Relaxed structures from a DFT study of HBr adsorbed on Ge(100)-(2×1), with one Cl on each dimer atom

They can include metastable forms and reference structures, such as a clean host or a free molecule. Learned potentials proposed many of the starting structures, and made any amorphous part.

A slab (BrCl8Ge56H17), relaxed in r2SCAN+rVV10 with the first 32 atoms held:
82
Lattice="11.3135 0 0 0 11.3135 0 0 0 28" pbc="T T F"
H 3.676 0.848 5.005
H 9.331 0.846 5
H 4.809 1.98 5.005
H 10.467 1.982 5
H 0.846 3.675 5
H 6.505 3.676 5.005
H 1.982 4.811 5
H 7.637 4.809 5.005
H 3.675 6.503 5
H 9.333 6.505 5.005
H 4.811 7.639 5
H 10.465 7.637 5.005
H 0.848 9.333 5.005
H 6.503 9.331 5
H 1.98 10.465 5.005
H 7.639 10.467 5
Ge 2.828 0 5.937
Ge 8.485 0 5.937
Ge 0 2.828 5.937
Ge 5.657 2.828 5.937
Ge 2.828 5.657 5.937
Ge 8.485 5.657 5.937
Ge 0 8.485 5.937
Ge 5.657 8.485 5.937
Ge 1.414 1.414 7.351
Ge 7.071 1.414 7.351
Ge 4.243 4.243 7.351
Ge 9.899 4.243 7.351
Ge 1.414 7.071 7.351
Ge 7.071 7.071 7.351
Ge 4.243 9.899 7.351
Ge 9.899 9.899 7.351
Ge 11.294 0.019 8.758
Ge 2.809 2.848 8.757
Ge 8.505 2.809 8.757
Ge 0.02 5.637 8.757
Ge 5.638 5.676 8.758
Ge 2.847 8.466 8.757
Ge 8.466 8.504 8.758
Ge 5.676 11.294 8.758
Ge 4.243 1.415 10.094
Ge 7.071 4.242 10.093
Ge 9.9 7.071 10.093
Ge 1.413 9.899 10.094
Ge 9.899 1.415 10.243
Ge 1.414 4.242 10.243
Ge 4.242 7.07 10.242
Ge 7.072 9.9 10.242
Ge 2.827 0.001 11.467
Ge 5.657 2.829 11.468
Ge 8.487 5.655 11.465
Ge -0.001 8.485 11.468
Ge 8.486 0 11.698
Ge -0.001 2.829 11.698
Ge 2.828 5.656 11.696
Ge 5.658 8.484 11.693
Ge 1.477 1.351 13.011
Ge 7.009 1.479 13.01
Ge 4.306 4.18 13.01
Ge 9.835 4.306 13.012
Ge 7.136 7.006 13.003
Ge 1.349 7.132 13.009
Ge 9.962 9.836 13.011
Ge 4.181 9.962 13.004
Ge 5.133 0.523 14.257
Ge 3.35 2.307 14.264
Ge 7.96 3.354 14.266
Ge 6.177 5.139 14.262
Ge 10.789 6.181 14.266
Ge 9.003 7.963 14.263
Ge 2.307 9.008 14.256
Ge 0.522 10.79 14.264
Cl 2.837 2.826 16.285
Cl 8.477 2.831 16.286
Cl 0 5.662 16.285
Cl 5.659 5.684 16.276
Cl 2.836 8.484 16.28
Cl 8.459 8.477 16.278
Cl 0.006 11.303 16.287
Cl 5.654 11.309 16.282
H 5.375 8.75 17.593
Br 5.705 8.455 18.944
